Relaxed structures from a DFT study of P on Al's site in Al2O3 (R-3c)

They can include metastable forms, forms that only their symmetry keeps from distorting, and reference structures, such as a clean host or a free molecule. Many lattices were held, and may come from another functional. Learned potentials proposed many of the starting structures, and made any amorphous part.

A supercell with the defect (31 Al, 48 O and 1 P atoms), relaxed in r2SCAN:
80
Lattice="4.7596 8.2438 0 9.5191 0 0 4.7596 -2.7479 -8.6642" pbc="T T T"
Al 9.53 0.024 -8.454
Al 14.251 -0.001 -8.454
Al 11.913 4.1 -8.453
Al 16.658 4.122 -8.424
O 5.518 -1.437 -7.758
O 7.894 0.06 -7.757
O 12.761 5.499 -7.754
O 10.413 -1.359 -7.56
O 12.602 -0.111 -7.584
O 10.259 1.509 -7.584
O 15.008 1.456 -7.56
O 12.832 2.726 -7.584
O 8.085 2.789 -7.575
O 10.273 4.027 -7.56
O 15.029 3.969 -7.575
O 17.338 5.61 -7.575
Al 7.18 1.389 -6.8
Al 9.484 5.525 -6.801
Al 14.269 5.453 -6.799
Al 11.898 1.374 -6.744
Al 11.878 -1.366 -6.261
Al 14.281 2.726 -6.261
Al 9.536 2.761 -6.261
P 7.138 -1.374 -5.996
O 4.038 -1.487 -5.418
O 11.158 0.115 -5.406
O 8.594 1.368 -5.418
O 13.36 1.362 -5.405
O 6.421 2.601 -5.421
O 11.179 2.644 -5.406
O 13.546 4.239 -5.418
O 8.815 4.26 -5.42
O 15.702 5.504 -5.419
O 8.723 -1.47 -5.295
O 6.429 0.044 -5.294
O 11.028 5.547 -5.292
Al 7.139 4.122 -4.59
Al 4.715 -0.009 -4.516
Al 9.533 0.042 -4.516
Al 11.929 4.088 -4.516
Al 7.15 1.398 -4.055
Al 11.898 1.374 -4.087
Al 9.492 5.493 -4.055
Al 14.294 5.474 -4.054
O 3.294 0 -3.251
O 10.25 1.268 -3.25
O 7.881 2.882 -3.265
O 12.63 2.855 -3.25
O 5.692 4.099 -3.265
O 7.842 5.386 -3.264
O 8.061 0.01 -3.228
O 5.489 1.261 -3.243
O 10.441 4.124 -3.245
O 12.637 5.378 -3.226
O 10.237 6.978 -3.227
O 15.004 6.982 -3.244
Al 4.757 2.739 -2.399
Al 9.528 2.751 -2.399
Al 7.132 6.877 -2.399
Al 11.899 6.87 -2.385
Al 4.743 0.001 -1.889
Al 9.528 0.014 -1.889
Al 7.139 4.122 -1.932
Al 11.907 4.107 -1.889
O 1.665 -0.124 -1.101
O 6.397 -0.12 -1.068
O 4.034 1.503 -1.101
O 8.733 1.502 -1.139
O 10.96 2.743 -1.101
O 6.223 2.751 -1.086
O 4.074 4.05 -1.138
O 8.785 4.013 -1.087
O 6.41 5.601 -1.087
O 11.184 5.599 -1.068
O 8.611 6.813 -1.138
O 13.358 6.886 -1.067
Al 7.126 1.376 -0.242
Al 4.767 5.507 -0.242
Al 9.524 5.484 -0.242
Al 2.379 1.374 -0.112

A supercell with the defect (31 Al, 48 O and 1 P atoms), relaxed in HSE06:
80
Lattice="4.7596 8.2438 0 9.5191 0 0 4.7596 -2.7479 -8.6642" pbc="T T T"
Al 9.53 0.025 -8.454
Al 14.251 -0.003 -8.455
Al 11.915 4.1 -8.454
Al 16.658 4.122 -8.425
O 5.515 -1.437 -7.761
O 7.895 0.063 -7.761
O 12.763 5.497 -7.759
O 10.411 -1.359 -7.559
O 12.6 -0.112 -7.584
O 10.26 1.511 -7.584
O 15.009 1.455 -7.56
O 12.834 2.725 -7.584
O 8.088 2.792 -7.577
O 10.274 4.029 -7.559
O 15.03 3.966 -7.575
O 17.335 5.611 -7.576
Al 7.184 1.391 -6.808
Al 14.269 5.449 -6.806
Al 9.481 5.527 -6.808
Al 11.898 1.374 -6.746
Al 11.876 -1.365 -6.261
Al 14.282 2.724 -6.26
Al 9.538 2.763 -6.261
P 7.138 -1.374 -5.985
O 4.038 -1.488 -5.419
O 11.156 0.116 -5.406
O 8.594 1.368 -5.419
O 13.361 1.36 -5.405
O 6.423 2.596 -5.422
O 11.181 2.645 -5.406
O 13.548 4.239 -5.418
O 8.818 4.263 -5.422
O 15.698 5.505 -5.421
O 8.703 -1.467 -5.289
O 6.437 0.024 -5.287
O 11.041 5.564 -5.286
Al 7.139 4.122 -4.592
Al 4.715 -0.011 -4.515
Al 9.531 0.043 -4.515
Al 11.931 4.089 -4.515
Al 7.151 1.398 -4.053
Al 11.898 1.374 -4.086
Al 9.492 5.495 -4.053
Al 14.293 5.473 -4.053
O 3.294 0 -3.252
O 10.25 1.268 -3.251
O 7.881 2.884 -3.267
O 12.63 2.855 -3.251
O 5.693 4.098 -3.267
O 7.841 5.386 -3.266
O 8.061 0.013 -3.225
O 5.49 1.26 -3.246
O 10.442 4.125 -3.248
O 12.638 5.377 -3.223
O 10.235 6.977 -3.223
O 15.003 6.982 -3.246
Al 4.757 2.737 -2.4
Al 9.529 2.752 -2.401
Al 7.131 6.877 -2.4
Al 11.899 6.87 -2.387
Al 4.741 0 -1.885
Al 9.529 0.017 -1.885
Al 7.139 4.122 -1.932
Al 11.908 4.106 -1.886
O 1.665 -0.125 -1.102
O 6.396 -0.121 -1.067
O 4.035 1.503 -1.102
O 8.731 1.504 -1.141
O 10.959 2.743 -1.102
O 6.223 2.751 -1.087
O 8.785 4.013 -1.088
O 4.076 4.051 -1.14
O 6.41 5.601 -1.088
O 11.185 5.599 -1.068
O 8.611 6.811 -1.14
O 13.358 6.888 -1.067
Al 7.125 1.376 -0.244
Al 4.768 5.507 -0.244
Al 9.524 5.483 -0.244
Al 2.379 1.374 -0.102

A supercell with the defect (31 Al, 48 O and 1 P atoms), relaxed in PBEsol:
80
Lattice="4.7596 8.2438 0 9.5191 0 0 4.7596 -2.7479 -8.6642" pbc="T T T"
Al 9.531 0.019 -8.445
Al 14.255 0.002 -8.445
Al 11.909 4.102 -8.445
Al 16.657 4.122 -8.421
O 5.55 -1.428 -7.723
O 7.884 0.027 -7.723
O 12.736 5.524 -7.719
O 10.424 -1.361 -7.566
O 12.608 -0.112 -7.582
O 10.256 1.504 -7.582
O 15.004 1.467 -7.567
O 12.829 2.732 -7.583
O 8.079 2.778 -7.576
O 10.266 4.019 -7.565
O 15.022 3.98 -7.575
O 17.35 5.611 -7.576
Al 7.163 1.387 -6.779
Al 9.493 5.511 -6.78
Al 14.276 5.469 -6.777
Al 11.898 1.374 -6.743
Al 11.887 -1.368 -6.257
Al 14.279 2.736 -6.257
Al 9.529 2.754 -6.257
P 7.138 -1.375 -6.076
O 4.038 -1.489 -5.416
O 11.166 0.115 -5.406
O 8.593 1.368 -5.416
O 13.356 1.369 -5.406
O 6.418 2.616 -5.42
O 11.176 2.637 -5.407
O 8.804 4.25 -5.419
O 13.548 4.239 -5.416
O 15.717 5.499 -5.418
O 8.785 -1.483 -5.334
O 6.408 0.102 -5.332
O 10.989 5.502 -5.332
Al 7.139 4.122 -4.589
Al 4.722 -0.003 -4.53
Al 9.534 0.033 -4.53
Al 11.921 4.091 -4.53
Al 7.145 1.396 -4.059
Al 11.898 1.374 -4.085
Al 9.496 5.491 -4.059
Al 14.295 5.479 -4.058
O 7.877 2.88 -3.26
O 5.692 4.103 -3.26
O 7.846 5.384 -3.259
O 3.297 0.001 -3.249
O 8.061 0.004 -3.241
O 5.487 1.261 -3.238
O 10.249 1.265 -3.248
O 12.627 2.858 -3.248
O 10.442 4.122 -3.24
O 12.631 5.381 -3.239
O 10.241 6.981 -3.239
O 15.005 6.984 -3.237
Al 4.757 2.743 -2.401
Al 9.524 2.749 -2.402
Al 7.136 6.875 -2.401
Al 11.898 6.87 -2.395
Al 4.748 0.002 -1.895
Al 9.527 0.009 -1.895
Al 7.139 4.122 -1.928
Al 11.903 4.111 -1.895
O 1.666 -0.12 -1.095
O 6.402 -0.12 -1.072
O 4.031 1.501 -1.095
O 8.745 1.499 -1.128
O 10.963 2.741 -1.096
O 6.221 2.751 -1.084
O 4.065 4.041 -1.127
O 8.787 4.011 -1.085
O 6.41 5.604 -1.085
O 11.181 5.603 -1.073
O 8.608 6.826 -1.126
O 13.355 6.882 -1.071
Al 2.379 1.375 -0.157
Al 7.129 1.374 -0.241
Al 4.764 5.505 -0.241
Al 9.524 5.488 -0.241

A supercell with the defect (31 Al, 48 O and 1 P atoms), relaxed in RPBE:
80
Lattice="4.7596 8.2438 0 9.5191 0 0 4.7596 -2.7479 -8.6642" pbc="T T T"
Al 9.532 0.02 -8.446
Al 14.254 0.002 -8.446
Al 11.909 4.101 -8.445
Al 16.658 4.122 -8.421
O 5.542 -1.428 -7.727
O 7.889 0.035 -7.727
O 12.741 5.517 -7.723
O 10.418 -1.361 -7.565
O 12.609 -0.108 -7.582
O 10.259 1.501 -7.582
O 15.006 1.462 -7.565
O 12.826 2.731 -7.582
O 8.076 2.78 -7.575
O 10.269 4.023 -7.564
O 15.025 3.982 -7.574
O 17.35 5.607 -7.575
Al 7.165 1.386 -6.781
Al 9.494 5.513 -6.782
Al 14.275 5.468 -6.78
Al 11.898 1.374 -6.743
Al 11.887 -1.368 -6.257
Al 14.28 2.735 -6.257
Al 9.53 2.755 -6.257
P 7.138 -1.375 -6.07
O 4.036 -1.485 -5.417
O 11.163 0.112 -5.406
O 8.597 1.368 -5.417
O 13.361 1.368 -5.406
O 6.417 2.617 -5.419
O 11.175 2.642 -5.406
O 8.804 4.248 -5.419
O 13.546 4.236 -5.416
O 15.718 5.5 -5.418
O 8.775 -1.477 -5.333
O 6.409 0.091 -5.332
O 10.998 5.507 -5.331
Al 7.139 4.122 -4.59
Al 4.721 -0.004 -4.529
Al 9.534 0.035 -4.529
Al 11.922 4.091 -4.528
Al 7.147 1.397 -4.058
Al 11.898 1.374 -4.085
Al 9.495 5.491 -4.058
Al 14.295 5.478 -4.057
O 7.881 2.877 -3.261
O 5.688 4.101 -3.261
O 7.846 5.388 -3.26
O 3.293 0 -3.249
O 8.056 0.005 -3.239
O 5.49 1.264 -3.239
O 10.251 1.269 -3.249
O 12.63 2.854 -3.248
O 10.438 4.123 -3.241
O 12.634 5.385 -3.238
O 10.243 6.977 -3.238
O 15.006 6.98 -3.239
Al 4.756 2.741 -2.401
Al 9.525 2.749 -2.401
Al 7.135 6.876 -2.401
Al 11.898 6.87 -2.394
Al 4.747 0.002 -1.894
Al 9.528 0.01 -1.893
Al 7.139 4.122 -1.928
Al 11.904 4.11 -1.894
O 1.664 -0.116 -1.096
O 6.398 -0.117 -1.071
O 4.028 1.498 -1.096
O 8.741 1.496 -1.13
O 10.967 2.74 -1.096
O 6.225 2.75 -1.084
O 4.064 4.047 -1.129
O 8.785 4.015 -1.085
O 6.408 5.6 -1.085
O 11.18 5.599 -1.071
O 8.613 6.823 -1.128
O 13.36 6.883 -1.07
Al 7.128 1.374 -0.24
Al 4.764 5.506 -0.241
Al 9.524 5.488 -0.241
Al 2.379 1.375 -0.147
